Relaxed surfaces of Ca3Mg7Pd4 (C2/m)

Miller indices refer to the conventional cell with roughly a = 16.5 Å, b = 4.3 Å, c = 10.6 Å, beta = 124.5°. A slab's termination, or an adsorbate's site, needn't be the most stable one. Unless it was free, the lattice is the bulk crystal's, which may come from another functional.

A (40-1) slab with O added as an adsorbate (24 Ca, 56 Mg, 1 O and 32 Pd atoms), relaxed in RPBE with the first 62 atoms held:
113
Lattice="8.8976 0 0 0 35.7935 0 0 0 23.1626" pbc="T T F"
Ca 2.224 6.256 6.509
Ca 6.673 6.256 6.509
Ca 0 24.18 6.559
Ca 4.449 24.18 6.559
Ca 0 0.118 6.749
Ca 4.449 0.118 6.749
Mg 0 3.527 7.157
Mg 4.449 3.527 7.157
Mg 2.224 33.002 7.203
Mg 6.673 33.002 7.203
Mg 0 15.047 7.293
Mg 4.449 15.047 7.293
Mg 2.224 21.475 7.301
Mg 6.673 21.475 7.301
Mg 0 8.572 7.546
Mg 4.449 8.572 7.546
Mg 2.224 26.552 7.566
Mg 6.673 26.552 7.566
Pd 2.224 1.988 7.868
Pd 6.673 1.988 7.868
Pd 2.224 10.096 8.132
Pd 6.673 10.096 8.132
Pd 0 20.096 8.093
Pd 4.449 20.096 8.093
Pd 0 28.07 8.149
Pd 4.449 28.07 8.149
Mg 2.224 12.847 8.187
Mg 6.673 12.847 8.187
Mg 0 30.8 8.171
Mg 4.449 30.8 8.171
Pd 0 5.946 8.446
Pd 4.449 5.946 8.446
Pd 2.224 23.953 8.496
Pd 6.673 23.953 8.496
Pd 0 33.552 8.649
Pd 4.449 33.552 8.649
Pd 2.224 15.562 8.768
Pd 6.673 15.562 8.768
Mg 0 17.456 9.169
Mg 4.449 17.456 9.169
Mg 2.224 4.46 9.267
Mg 6.673 4.46 9.267
Mg 2.224 35.329 9.29
Mg 6.673 35.329 9.29
Mg 0 10.811 9.446
Mg 4.449 10.811 9.446
Mg 0 22.468 9.36
Mg 4.449 22.468 9.36
Mg 2.224 28.782 9.495
Mg 6.673 28.782 9.495
Ca 0 1.869 10.111
Ca 4.449 1.869 10.111
Ca 2.224 19.784 10.147
Ca 6.673 19.784 10.147
Ca 2.224 8.054 10.328
Ca 6.673 8.054 10.328
Ca 0 26.004 10.335
Ca 4.449 26.004 10.335
Ca 0 14.275 10.515
Ca 4.449 14.275 10.515
Ca 2.224 32.19 10.551
Ca 6.673 32.19 10.551
Mg 0.001 5.313 11.157
Mg 4.448 5.27 11.19
Mg 2.235 23.276 11.231
Mg 6.663 23.276 11.231
Mg 2.224 11.601 11.319
Mg 6.674 11.601 11.319
Mg 0 34.522 11.33
Mg 0 29.565 11.358
Mg 4.449 29.638 11.411
Mg 2.226 16.607 11.511
Mg 6.672 16.606 11.512
Mg 4.449 34.512 11.491
Pd 2.244 0.552 11.932
Pd 6.654 0.552 11.932
Pd 0 18.496 11.907
Pd 4.449 18.502 11.909
Pd 0 10.114 12.174
Pd 4.449 10.111 12.175
Pd 2.229 28.128 12.224
Pd 6.668 28.128 12.223
Mg 2.167 3.258 12.509
Mg 6.731 3.257 12.509
Pd 2.22 6 12.516
Pd 6.677 5.997 12.514
Mg 0 21.219 12.482
Mg 4.449 21.233 12.49
Pd 0 23.973 12.533
Pd 2.224 13.971 12.58
Pd 6.673 13.97 12.581
Pd 4.449 24.008 12.568
Pd 0 31.959 12.675
Pd 4.449 32.053 12.806
Mg 4.451 7.503 13.11
Mg 8.896 7.507 13.115
Mg 2.202 25.511 13.145
Mg 6.695 25.511 13.145
Mg 4.449 1.088 13.438
Mg 0.001 12.59 13.38
Mg 4.448 12.59 13.376
Mg 2.225 19.024 13.386
Mg 6.673 19.024 13.386
Mg 2.236 30.573 13.505
Mg 6.661 30.573 13.505
Mg -0.001 0.926 13.563
Ca 2.225 9.876 14.116
Ca 6.673 9.881 14.117
Ca 1.855 34.089 14.118
Ca 7.04 34.088 14.117
Ca 4.449 27.814 14.163
Ca 0 27.876 14.167
O 8.896 35.073 14.623

A (40-1) slab (24 Ca, 56 Mg and 32 Pd atoms), relaxed in RPBE with the first 62 atoms held:
112
Lattice="8.8976 0 0 0 35.7935 0 0 0 23.1626" pbc="T T F"
Ca 2.224 6.256 6.509
Ca 6.673 6.256 6.509
Ca 0 24.18 6.559
Ca 4.449 24.18 6.559
Ca 0 0.118 6.749
Ca 4.449 0.118 6.749
Mg 0 3.527 7.157
Mg 4.449 3.527 7.157
Mg 2.224 33.002 7.203
Mg 6.673 33.002 7.203
Mg 0 15.047 7.293
Mg 4.449 15.047 7.293
Mg 2.224 21.475 7.301
Mg 6.673 21.475 7.301
Mg 0 8.572 7.546
Mg 4.449 8.572 7.546
Mg 2.224 26.552 7.566
Mg 6.673 26.552 7.566
Pd 2.224 1.988 7.868
Pd 6.673 1.988 7.868
Pd 2.224 10.096 8.132
Pd 6.673 10.096 8.132
Pd 0 20.096 8.093
Pd 4.449 20.096 8.093
Pd 0 28.07 8.149
Pd 4.449 28.07 8.149
Mg 2.224 12.847 8.187
Mg 6.673 12.847 8.187
Mg 0 30.8 8.171
Mg 4.449 30.8 8.171
Pd 0 5.946 8.446
Pd 4.449 5.946 8.446
Pd 2.224 23.953 8.496
Pd 6.673 23.953 8.496
Pd 0 33.552 8.649
Pd 4.449 33.552 8.649
Pd 2.224 15.562 8.768
Pd 6.673 15.562 8.768
Mg 0 17.456 9.169
Mg 4.449 17.456 9.169
Mg 2.224 4.46 9.267
Mg 6.673 4.46 9.267
Mg 2.224 35.329 9.29
Mg 6.673 35.329 9.29
Mg 0 10.811 9.446
Mg 4.449 10.811 9.446
Mg 0 22.468 9.36
Mg 4.449 22.468 9.36
Mg 2.224 28.782 9.495
Mg 6.673 28.782 9.495
Ca 0 1.869 10.111
Ca 4.449 1.869 10.111
Ca 2.224 19.784 10.147
Ca 6.673 19.784 10.147
Ca 2.224 8.054 10.328
Ca 6.673 8.054 10.328
Ca 0 26.004 10.335
Ca 4.449 26.004 10.335
Ca 0 14.275 10.515
Ca 4.449 14.275 10.515
Ca 2.224 32.19 10.551
Ca 6.673 32.19 10.551
Mg 0.002 5.275 11.185
Mg 4.447 5.275 11.185
Mg 2.224 23.278 11.227
Mg 6.673 23.277 11.229
Mg 2.224 11.609 11.323
Mg 6.673 11.61 11.322
Mg 0 29.609 11.406
Mg 4.449 29.609 11.406
Mg -0.001 34.516 11.391
Mg 4.449 34.516 11.391
Mg 2.224 16.607 11.509
Mg 6.673 16.606 11.512
Pd 0 18.505 11.908
Pd 4.449 18.505 11.908
Pd 2.224 0.498 12.02
Pd 6.673 0.498 12.021
Pd -0.001 10.126 12.179
Pd 4.45 10.126 12.179
Pd 2.224 28.121 12.226
Pd 6.673 28.119 12.227
Mg 2.224 3.269 12.482
Mg 6.673 3.266 12.483
Pd 2.224 6.015 12.523
Pd 6.673 6.007 12.516
Mg 0.004 21.23 12.49
Mg 4.445 21.23 12.49
Pd 0.002 23.991 12.549
Pd 4.447 23.991 12.549
Pd 2.224 13.982 12.585
Pd 6.673 13.979 12.587
Pd 0 32.069 12.807
Pd 4.449 32.069 12.807
Mg 4.454 7.518 13.096
Mg 8.892 7.518 13.096
Mg 2.224 25.497 13.152
Mg 6.673 25.496 13.157
Mg 0.002 12.602 13.383
Mg 4.447 12.602 13.383
Mg 2.224 19.022 13.387
Mg 6.673 19.026 13.386
Mg 0.002 1.058 13.476
Mg 4.447 1.058 13.476
Mg 2.224 30.532 13.519
Mg 6.673 30.535 13.519
Ca 2.224 33.934 13.927
Ca 6.673 33.937 13.929
Ca 2.224 9.882 14.116
Ca 6.673 9.895 14.121
Ca 0.001 27.815 14.173
Ca 4.447 27.815 14.173

A (40-1) slab with CO added as an adsorbate (1 C, 24 Ca, 56 Mg, 1 O and 32 Pd atoms), relaxed in RPBE with the first 62 atoms held:
114
Lattice="8.8976 0 0 0 35.7935 0 0 0 23.1626" pbc="T T F"
Ca 2.224 6.256 6.509
Ca 6.673 6.256 6.509
Ca 0 24.18 6.559
Ca 4.449 24.18 6.559
Ca 0 0.118 6.749
Ca 4.449 0.118 6.749
Mg 0 3.527 7.157
Mg 4.449 3.527 7.157
Mg 2.224 33.002 7.203
Mg 6.673 33.002 7.203
Mg 0 15.047 7.293
Mg 4.449 15.047 7.293
Mg 2.224 21.475 7.301
Mg 6.673 21.475 7.301
Mg 0 8.572 7.546
Mg 4.449 8.572 7.546
Mg 2.224 26.552 7.566
Mg 6.673 26.552 7.566
Pd 2.224 1.988 7.868
Pd 6.673 1.988 7.868
Pd 2.224 10.096 8.132
Pd 6.673 10.096 8.132
Pd 0 20.096 8.093
Pd 4.449 20.096 8.093
Pd 0 28.07 8.149
Pd 4.449 28.07 8.149
Mg 2.224 12.847 8.187
Mg 6.673 12.847 8.187
Mg 0 30.8 8.171
Mg 4.449 30.8 8.171
Pd 0 5.946 8.446
Pd 4.449 5.946 8.446
Pd 2.224 23.953 8.496
Pd 6.673 23.953 8.496
Pd 0 33.552 8.649
Pd 4.449 33.552 8.649
Pd 2.224 15.562 8.768
Pd 6.673 15.562 8.768
Mg 0 17.456 9.169
Mg 4.449 17.456 9.169
Mg 2.224 4.46 9.267
Mg 6.673 4.46 9.267
Mg 2.224 35.329 9.29
Mg 6.673 35.329 9.29
Mg 0 10.811 9.446
Mg 4.449 10.811 9.446
Mg 0 22.468 9.36
Mg 4.449 22.468 9.36
Mg 2.224 28.782 9.495
Mg 6.673 28.782 9.495
Ca 0 1.869 10.111
Ca 4.449 1.869 10.111
Ca 2.224 19.784 10.147
Ca 6.673 19.784 10.147
Ca 2.224 8.054 10.328
Ca 6.673 8.054 10.328
Ca 0 26.004 10.335
Ca 4.449 26.004 10.335
Ca 0 14.275 10.515
Ca 4.449 14.275 10.515
Ca 2.224 32.19 10.551
Ca 6.673 32.19 10.551
Mg 0 5.275 11.185
Mg 4.449 5.275 11.186
Mg 2.224 11.608 11.321
Mg 6.673 11.608 11.321
Mg 2.071 23.275 11.253
Mg 6.826 23.275 11.252
Mg 0 29.58 11.437
Mg 4.449 29.639 11.38
Mg 0 34.531 11.386
Mg 4.449 34.504 11.398
Mg 2.213 16.594 11.499
Mg 6.685 16.594 11.499
Pd 4.449 18.445 11.915
Pd 0 18.504 11.903
Pd 2.225 0.5 12.02
Pd 6.672 0.5 12.02
Pd 0 10.12 12.177
Pd 4.449 10.121 12.177
Pd 2.265 28.138 12.239
Pd 6.632 28.138 12.239
Pd 4.449 23.796 12.277
Mg 2.226 3.269 12.483
Mg 6.672 3.269 12.483
Pd 2.224 6.01 12.52
Pd 6.673 6.01 12.52
Mg 4.449 21.125 12.487
Pd 2.223 13.975 12.587
Pd 6.674 13.975 12.587
Mg 0 21.232 12.565
Pd 4.449 32.043 12.84
Pd 0 32.107 12.781
Pd 0 24.168 13.008
Mg 0 7.513 13.102
Mg 4.449 7.513 13.101
Mg 2.477 25.522 13.068
Mg 6.421 25.521 13.067
Mg 0 12.597 13.38
Mg 4.449 12.597 13.381
Mg 2.214 18.986 13.39
Mg 6.684 18.986 13.39
Mg 0 1.062 13.474
Mg 4.449 1.058 13.476
Mg 2.147 30.543 13.524
Mg 6.751 30.543 13.524
Ca 2.234 33.942 13.929
Ca 6.664 33.942 13.929
Ca 2.224 9.883 14.116
Ca 6.674 9.883 14.116
Ca 0 27.542 14.136
Ca 4.449 28.08 14.248
C 8.895 24.716 14.871
O 8.892 25.584 15.71

A (40-1) slab with CO added as an adsorbate (1 C, 24 Ca, 56 Mg, 1 O and 32 Pd atoms), relaxed in RPBE with the first 62 atoms held:
114
Lattice="8.8976 0 0 0 35.7935 0 0 0 23.1626" pbc="T T F"
Ca 2.224 6.256 6.509
Ca 6.673 6.256 6.509
Ca 0 24.18 6.559
Ca 4.449 24.18 6.559
Ca 0 0.118 6.749
Ca 4.449 0.118 6.749
Mg 0 3.527 7.157
Mg 4.449 3.527 7.157
Mg 2.224 33.002 7.203
Mg 6.673 33.002 7.203
Mg 0 15.047 7.293
Mg 4.449 15.047 7.293
Mg 2.224 21.475 7.301
Mg 6.673 21.475 7.301
Mg 0 8.572 7.546
Mg 4.449 8.572 7.546
Mg 2.224 26.552 7.566
Mg 6.673 26.552 7.566
Pd 2.224 1.988 7.868
Pd 6.673 1.988 7.868
Pd 2.224 10.096 8.132
Pd 6.673 10.096 8.132
Pd 0 20.096 8.093
Pd 4.449 20.096 8.093
Pd 0 28.07 8.149
Pd 4.449 28.07 8.149
Mg 2.224 12.847 8.187
Mg 6.673 12.847 8.187
Mg 0 30.8 8.171
Mg 4.449 30.8 8.171
Pd 0 5.946 8.446
Pd 4.449 5.946 8.446
Pd 2.224 23.953 8.496
Pd 6.673 23.953 8.496
Pd 0 33.552 8.649
Pd 4.449 33.552 8.649
Pd 2.224 15.562 8.768
Pd 6.673 15.562 8.768
Mg 0 17.456 9.169
Mg 4.449 17.456 9.169
Mg 2.224 4.46 9.267
Mg 6.673 4.46 9.267
Mg 2.224 35.329 9.29
Mg 6.673 35.329 9.29
Mg 0 10.811 9.446
Mg 4.449 10.811 9.446
Mg 0 22.468 9.36
Mg 4.449 22.468 9.36
Mg 2.224 28.782 9.495
Mg 6.673 28.782 9.495
Ca 0 1.869 10.111
Ca 4.449 1.869 10.111
Ca 2.224 19.784 10.147
Ca 6.673 19.784 10.147
Ca 2.224 8.054 10.328
Ca 6.673 8.054 10.328
Ca 0 26.004 10.335
Ca 4.449 26.004 10.335
Ca 0 14.275 10.515
Ca 4.449 14.275 10.515
Ca 2.224 32.19 10.551
Ca 6.673 32.19 10.551
Mg 4.529 5.283 11.182
Mg 8.817 5.284 11.182
Mg 2.231 23.276 11.229
Mg 6.667 23.286 11.224
Mg 2.224 11.629 11.311
Mg 6.673 11.572 11.324
Mg -0.001 29.613 11.401
Mg 4.45 29.612 11.402
Mg 4.452 34.514 11.388
Mg 8.894 34.513 11.389
Mg 2.225 16.596 11.541
Mg 6.673 16.626 11.479
Pd 0.003 18.501 11.904
Pd 4.446 18.507 11.904
Pd 2.224 0.472 12.022
Pd 6.673 0.508 12.018
Pd 0.021 10.083 12.178
Pd 4.428 10.083 12.177
Pd 2.222 28.122 12.224
Pd 6.675 28.121 12.227
Pd 2.224 5.878 12.365
Mg 2.224 3.205 12.489
Mg 6.673 3.313 12.501
Pd 6.673 13.995 12.527
Mg 4.458 21.235 12.492
Mg 8.889 21.226 12.489
Pd -0.001 23.982 12.539
Pd 6.673 6.146 12.639
Pd 4.449 24.003 12.562
Pd 0 32.067 12.811
Pd 4.449 32.071 12.807
Pd 2.224 13.935 12.889
Mg 0.171 7.482 13.136
Mg 4.278 7.482 13.136
Mg 2.212 25.501 13.148
Mg 6.685 25.498 13.159
Mg 4.55 12.546 13.383
Mg 8.796 12.546 13.383
Mg 6.673 19.011 13.386
Mg 2.225 19.051 13.381
Mg 4.457 1.049 13.477
Mg 8.889 1.048 13.477
Mg 2.228 30.532 13.519
Mg 6.67 30.535 13.52
Ca 2.224 33.93 13.935
Ca 6.673 33.939 13.928
Ca 6.673 9.639 14.062
Ca 2.224 10.058 14.165
Ca 0 27.831 14.175
Ca 4.449 27.803 14.163
C 2.219 14.94 14.548
O 2.219 15.501 15.567

A (40-1) slab with CO added as an adsorbate (1 C, 24 Ca, 56 Mg, 1 O and 32 Pd atoms), relaxed in RPBE with the first 62 atoms held:
114
Lattice="8.8976 0 0 0 35.7935 0 0 0 23.1626" pbc="T T F"
Ca 2.224 6.256 6.509
Ca 6.673 6.256 6.509
Ca 0 24.18 6.559
Ca 4.449 24.18 6.559
Ca 0 0.118 6.749
Ca 4.449 0.118 6.749
Mg 0 3.527 7.157
Mg 4.449 3.527 7.157
Mg 2.224 33.002 7.203
Mg 6.673 33.002 7.203
Mg 0 15.047 7.293
Mg 4.449 15.047 7.293
Mg 2.224 21.475 7.301
Mg 6.673 21.475 7.301
Mg 0 8.572 7.546
Mg 4.449 8.572 7.546
Mg 2.224 26.552 7.566
Mg 6.673 26.552 7.566
Pd 2.224 1.988 7.868
Pd 6.673 1.988 7.868
Pd 2.224 10.096 8.132
Pd 6.673 10.096 8.132
Pd 0 20.096 8.093
Pd 4.449 20.096 8.093
Pd 0 28.07 8.149
Pd 4.449 28.07 8.149
Mg 2.224 12.847 8.187
Mg 6.673 12.847 8.187
Mg 0 30.8 8.171
Mg 4.449 30.8 8.171
Pd 0 5.946 8.446
Pd 4.449 5.946 8.446
Pd 2.224 23.953 8.496
Pd 6.673 23.953 8.496
Pd 0 33.552 8.649
Pd 4.449 33.552 8.649
Pd 2.224 15.562 8.768
Pd 6.673 15.562 8.768
Mg 0 17.456 9.169
Mg 4.449 17.456 9.169
Mg 2.224 4.46 9.267
Mg 6.673 4.46 9.267
Mg 2.224 35.329 9.29
Mg 6.673 35.329 9.29
Mg 0 10.811 9.446
Mg 4.449 10.811 9.446
Mg 0 22.468 9.36
Mg 4.449 22.468 9.36
Mg 2.224 28.782 9.495
Mg 6.673 28.782 9.495
Ca 0 1.869 10.111
Ca 4.449 1.869 10.111
Ca 2.224 19.784 10.147
Ca 6.673 19.784 10.147
Ca 2.224 8.054 10.328
Ca 6.673 8.054 10.328
Ca 0 26.004 10.335
Ca 4.449 26.004 10.335
Ca 0 14.275 10.515
Ca 4.449 14.275 10.515
Ca 2.224 32.19 10.551
Ca 6.673 32.19 10.551
Mg 4.451 5.273 11.184
Mg 8.895 5.273 11.184
Mg 6.673 23.275 11.245
Mg 2.224 11.609 11.326
Mg 6.673 11.616 11.321
Mg 2.224 23.355 11.259
Mg 4.45 34.508 11.396
Mg 8.897 34.508 11.396
Mg 2.224 16.611 11.515
Mg 6.673 16.614 11.509
Mg 0.005 29.537 11.473
Mg 4.444 29.537 11.473
Pd 0.001 18.524 11.91
Pd 4.448 18.524 11.91
Pd 2.224 0.479 12.02
Pd 6.673 0.495 12.028
Pd 2.224 27.985 11.982
Pd 4.45 10.13 12.18
Pd 8.897 10.13 12.18
Pd 6.673 28.089 12.248
Mg 2.224 3.253 12.481
Mg 6.673 3.263 12.486
Pd 2.224 6.001 12.51
Pd 6.673 6.011 12.517
Mg 0.008 21.251 12.508
Mg 4.441 21.251 12.508
Pd 2.224 13.983 12.588
Pd 6.673 13.987 12.587
Pd 0.013 24.02 12.577
Pd 4.436 24.02 12.577
Pd 0.025 32.028 12.785
Pd 4.424 32.028 12.785
Mg 0.004 7.518 13.096
Mg 4.445 7.518 13.096
Mg 6.673 25.486 13.145
Mg 2.224 25.524 13.334
Mg 4.451 12.606 13.382
Mg 8.896 12.606 13.382
Mg 2.224 19.03 13.391
Mg 6.673 19.05 13.386
Mg 0.003 1.041 13.476
Mg 4.446 1.041 13.476
Mg 6.673 30.508 13.494
Mg 2.224 30.388 13.624
Ca 2.224 33.858 13.907
Ca 6.673 33.89 13.898
C 2.224 28.268 14.047
Ca 2.224 9.892 14.12
Ca 6.673 9.887 14.116
Ca 4.52 27.709 14.421
Ca 8.826 27.709 14.421
O 2.224 27.083 14.816

A (310) slab (12 Ca, 28 Mg and 16 Pd atoms), relaxed in r2SCAN+rVV10:
56
Lattice="10.3989 0 0 -4.5943 9.35 0 0 0 27.463" pbc="T T F"
Mg 7.712 1.343 7.537
Mg 2.63 7.561 7.792
Pd 7.406 3.698 8.647
Mg -1.502 6.061 8.721
Mg 4.924 2.88 8.805
Ca 5.621 6.323 8.785
Pd 4.415 9.081 9.124
Mg -3.281 9.319 9.061
Ca -0.038 3.096 9.336
Pd 1.04 6.202 9.337
Ca 0.04 8.945 9.45
Pd 2.781 1.96 10.163
Mg 2.888 4.644 10.312
Mg 7.47 1.553 10.499
Mg 2.833 7.638 10.804
Pd -2.81 7.358 10.877
Mg 7.546 4.673 10.979
Ca 10.182 0.196 11.911
Mg 3.082 0.163 12.148
Pd -1.238 3.029 12.227
Ca 0.026 6.124 12.203
Mg 5.241 6.247 12.166
Pd 1.228 9.304 12.15
Ca 4.854 2.857 12.301
Mg 1.507 2.892 12.424
Pd 2.925 5.185 13.02
Mg 7.488 1.443 13.563
Mg -2.831 7.411 13.675
Mg 2.831 7.806 13.788
Mg 7.505 4.424 13.9
Pd 1.669 0.682 14.443
Mg 3.088 2.975 15.039
Pd 5.833 2.838 15.236
Ca -0.26 3.01 15.162
Mg 1.513 5.705 15.314
Pd -1.228 5.914 15.313
Mg 5.158 8.97 15.297
Ca -0.026 9.093 15.26
Ca 4.811 5.671 15.552
Mg 7.447 1.194 16.484
Pd 2.81 7.859 16.586
Mg -2.833 7.579 16.659
Mg 7.523 4.314 16.964
Mg 1.707 1.223 17.151
Pd 1.813 3.907 17.3
Ca -0.04 6.272 18.013
Ca 4.633 2.771 18.127
Pd -1.04 9.016 18.126
Pd 5.984 6.137 18.339
Mg 3.281 5.898 18.402
Mg -0.329 2.988 18.658
Ca 4.778 8.894 18.678
Mg 1.502 9.156 18.742
Pd 7.588 2.17 18.816
Mg -2.63 7.656 19.671
Mg 7.281 4.525 19.926

A (310) slab (18 Ca, 42 Mg and 24 Pd atoms), relaxed in r2SCAN+rVV10:
84
Lattice="10.3989 0 0 -4.5943 9.35 0 0 0 33.6946" pbc="T T F"
Mg 7.691 1.433 7.516
Mg 2.65 7.645 7.704
Pd 7.425 3.768 8.657
Mg -1.486 6.115 8.732
Mg 4.951 2.965 8.847
Ca 5.631 6.383 8.765
Mg 1.339 0.012 9.05
Pd 4.433 9.164 9.055
Ca -0.033 3.142 9.322
Pd 1.08 6.262 9.283
Ca 0.082 9.011 9.394
Pd 2.807 2.008 10.156
Mg 2.886 4.7 10.359
Mg 7.482 1.597 10.52
Mg 2.857 7.717 10.701
Pd -2.818 7.385 10.878
Mg 7.562 4.706 10.997
Ca 10.167 0.207 11.868
Mg 3.105 0.155 12.094
Pd 1.252 9.335 12.115
Ca 0.048 6.159 12.192
Mg 5.233 6.246 12.154
Ca 4.858 2.856 12.342
Pd -1.264 3.026 12.257
Mg 1.506 2.897 12.398
Pd 2.923 5.156 13.099
Mg 7.46 1.43 13.696
Mg -2.83 7.467 13.703
Mg 2.845 7.79 13.657
Mg 7.481 4.458 13.913
Pd 1.692 0.788 14.324
Ca -0.241 3.135 15.087
Mg 3.097 3.065 15.084
Mg 5.186 9.103 15.238
Pd 5.825 2.901 15.309
Pd -1.256 5.983 15.324
Ca 0 9.15 15.299
Mg 1.496 5.84 15.43
Ca 4.799 5.755 15.525
Pd 2.872 8.088 16.322
Mg 7.471 1.393 16.72
Mg -2.878 7.546 16.75
Mg 7.472 4.408 16.944
Mg 1.717 1.211 16.975
Pd 1.722 3.866 17.372
Ca -0.204 6.199 18.17
Mg 3.099 6.114 18.265
Ca 4.594 2.804 18.396
Pd 5.85 5.972 18.371
Pd -1.23 9.054 18.385
Mg -0.592 2.852 18.457
Ca 4.835 8.819 18.607
Mg 1.497 8.889 18.611
Pd 7.496 1.816 19.37
Mg -2.887 7.496 19.781
Mg 1.729 1.174 19.999
Mg 1.749 4.164 20.037
Mg 7.425 4.487 19.992
Pd 1.672 6.798 20.595
Mg 3.088 9.057 21.296
Pd 5.858 8.929 21.437
Ca -0.264 9.098 21.352
Mg -0.639 5.708 21.541
Ca 4.546 5.795 21.503
Mg 6.083 2.449 21.6
Pd 3.343 2.619 21.58
Ca -0.979 2.397 21.826
Mg -2.968 7.248 22.698
Pd 7.413 4.569 22.816
Mg 1.737 4.237 22.994
Mg 1.706 1.007 23.175
Mg 1.709 7.254 23.336
Pd 6.382 0.596 23.538
Ca 4.512 2.943 24.301
Pd 3.515 5.692 24.411
Ca 4.627 8.813 24.372
Mg 7.849 2.592 24.645
Pd 0.162 2.79 24.64
Mg -0.357 8.99 24.848
Ca -1.037 5.572 24.93
Mg 6.08 5.839 24.962
Pd -2.83 8.186 25.038
Mg 1.945 4.309 25.99
Mg 1.498 1.171 26.179

A (112) slab (12 Ca, 28 Mg and 16 Pd atoms), relaxed in r2SCAN+rVV10:
56
Lattice="8.4017 0 0 3.4285 13.1251 0 0 0 24.7821" pbc="T T F"
Mg 2.145 2.133 7.517
Ca 6.554 12.2 7.944
Mg 8.164 6.602 7.972
Pd 1.477 4.605 8.058
Mg 6.011 8.656 8.229
Mg 8.935 9.757 8.195
Pd 5.681 6.019 8.342
Mg 3.585 10.781 8.3
Mg 9.833 12.965 8.293
Ca 7.254 3.253 8.539
Ca 3.005 7.274 8.506
Pd 0.555 0.305 8.82
Pd 4.47 1.553 8.999
Mg 3.921 4.202 8.972
Pd 8.899 7.995 10.248
Pd 4.435 9.232 10.334
Mg 9.422 5.332 10.457
Ca 1.969 2.23 10.695
Mg 7.008 9.873 10.762
Mg 4.808 11.903 10.914
Mg 7.47 0.839 11.042
Mg 7.851 12.937 10.996
Ca 6.129 6.369 11.115
Ca 10.244 10.58 11.153
Mg 5.219 2.866 11.28
Pd 7.788 3.485 11.663
Pd 3.397 4.807 11.763
Mg 2.79 7.541 11.807
Mg 8.368 8.388 12.975
Pd 7.761 11.122 13.019
Pd 3.371 12.443 13.119
Mg 5.94 13.063 13.502
Ca 9.316 5.349 13.629
Mg 8.662 1.965 13.74
Ca 5.03 9.559 13.667
Mg 3.307 2.992 13.787
Mg 6.351 4.026 13.868
Mg 4.151 6.056 14.02
Ca 5.761 0.573 14.087
Mg 10.139 10.597 14.325
Pd 6.723 6.696 14.448
Pd 2.26 7.934 14.534
Pd 3.26 1.25 15.783
Mg 7.237 11.727 15.81
Pd 7.175 2.499 15.962
Ca 3.904 12.676 16.244
Ca 8.154 8.655 16.276
Pd 5.477 9.91 16.44
Mg 1.326 2.964 16.49
Mg 7.574 5.147 16.482
Mg 2.224 6.172 16.587
Mg 5.148 7.273 16.553
Pd 9.682 11.324 16.724
Ca 4.604 3.729 16.838
Mg 2.994 9.326 16.81
Mg 5.585 0.67 17.265

A (31-3) slab (24 Ca, 56 Mg and 32 Pd atoms), relaxed in r2SCAN+rVV10:
112
Lattice="11.0053 0 0 -4.4732 20.3498 0 0 0 25.8419" pbc="T T F"
Mg 8.435 1.747 7.526
Mg 8.435 9.831 7.916
Mg 6.218 19.866 8.006
Mg 5.917 6.867 8.187
Mg 3.633 16.914 8.249
Pd 3.733 8.336 8.532
Pd 1.48 18.457 8.556
Ca 5.152 0.964 8.659
Ca 2.958 11.215 8.664
Pd 3.502 3.433 8.798
Mg 0.922 4.124 8.827
Pd 1.288 13.662 8.816
Ca 8.696 4.922 8.944
Mg -0.35 11.528 8.947
Mg -1.318 14.335 8.929
Ca 6.424 14.946 8.927
Mg 1.888 1.29 8.963
Ca 0.396 8.044 9.12
Pd 10.32 1.962 9.206
Ca -1.853 18.14 9.19
Pd 8.047 12.144 9.292
Pd 8.08 7.781 9.441
Mg 5.946 9.561 9.47
Pd 5.816 17.795 9.484
Mg 3.68 19.629 9.51
Mg 3.228 5.978 9.577
Mg 0.982 16.16 9.69
Mg 5.684 4.038 10.128
Mg 3.418 14.235 10.233
Mg 8.075 2 10.672
Mg 5.825 12.177 10.726
Pd 3.331 0.202 11.015
Mg 3.287 8.817 10.98
Pd 1.121 10.413 10.976
Mg 1.036 18.967 11.019
Pd 0.96 5.822 11.063
Pd -1.251 15.981 11.206
Ca 2.637 3.166 11.476
Mg -0.593 3.538 11.505
Ca 8.754 10.165 11.546
Ca 0.404 13.344 11.507
Mg 9.358 6.617 11.568
Ca 6.149 7.057 11.612
Mg -2.841 13.713 11.558
Mg 7.124 16.731 11.607
Ca 6.512 20.292 11.595
Ca 3.917 17.225 11.714
Pd 7.767 4.376 11.851
Pd 5.516 14.53 11.896
Pd 5.477 9.963 12.125
Pd 3.247 20.154 12.141
Mg 5.535 1.45 12.172
Mg 3.305 11.635 12.199
Mg 0.693 8.196 12.453
Mg -1.553 18.358 12.528
Mg 3.079 6.205 12.867
Mg 0.867 16.373 12.974
Mg 5.499 4.22 13.314
Mg 3.253 14.382 13.389
Mg 0.641 10.944 13.643
Mg 2.885 0.778 13.67
Pd 0.699 2.424 13.701
Pd -1.53 12.616 13.717
Pd -1.569 8.048 13.946
Pd -3.821 18.202 13.991
Ca 0.03 5.354 14.128
Ca 8.44 2.287 14.247
Mg 7.828 5.847 14.235
Ca -2.202 15.521 14.23
Mg 6.787 8.866 14.284
Ca 3.542 9.234 14.335
Ca 6.197 12.413 14.296
Mg 5.593 15.962 14.274
Mg 4.54 19.041 14.337
Ca 1.31 19.412 14.366
Pd 5.197 6.598 14.636
Pd 5.088 2.027 14.827
Mg 2.911 3.611 14.823
Pd 2.986 16.756 14.779
Pd 2.825 12.165 14.866
Mg 0.659 13.761 14.862
Mg -1.878 10.401 15.116
Mg 0.344 0.229 15.17
Mg 0.528 8.343 15.609
Mg -1.738 18.54 15.714
Mg 2.965 6.418 16.152
Mg 0.266 2.949 16.332
Mg 0.718 16.6 16.265
Pd 9.135 4.783 16.358
Mg -1.999 13.017 16.372
Pd 6.872 14.797 16.401
Pd 6.904 10.434 16.55
Pd 9.105 0.267 16.636
Ca 5.799 4.438 16.652
Ca 3.551 14.534 16.722
Mg 6.532 0.938 16.878
Ca 8.528 7.632 16.915
Mg 5.264 8.243 16.913
Mg 4.297 11.05 16.895
Ca 6.255 17.657 16.897
Pd 2.658 8.916 17.026
Mg 3.025 18.454 17.014
Pd 0.444 19.145 17.044
Ca 3.268 1.264 17.183
Ca 0.989 11.364 17.178
Pd 2.467 4.121 17.286
Pd 0.213 14.242 17.309
Mg 0.313 5.664 17.593
Mg -1.97 15.712 17.655
Mg 8.734 2.712 17.835
Mg 6.517 12.747 17.925
Mg -0.015 0.481 18.316
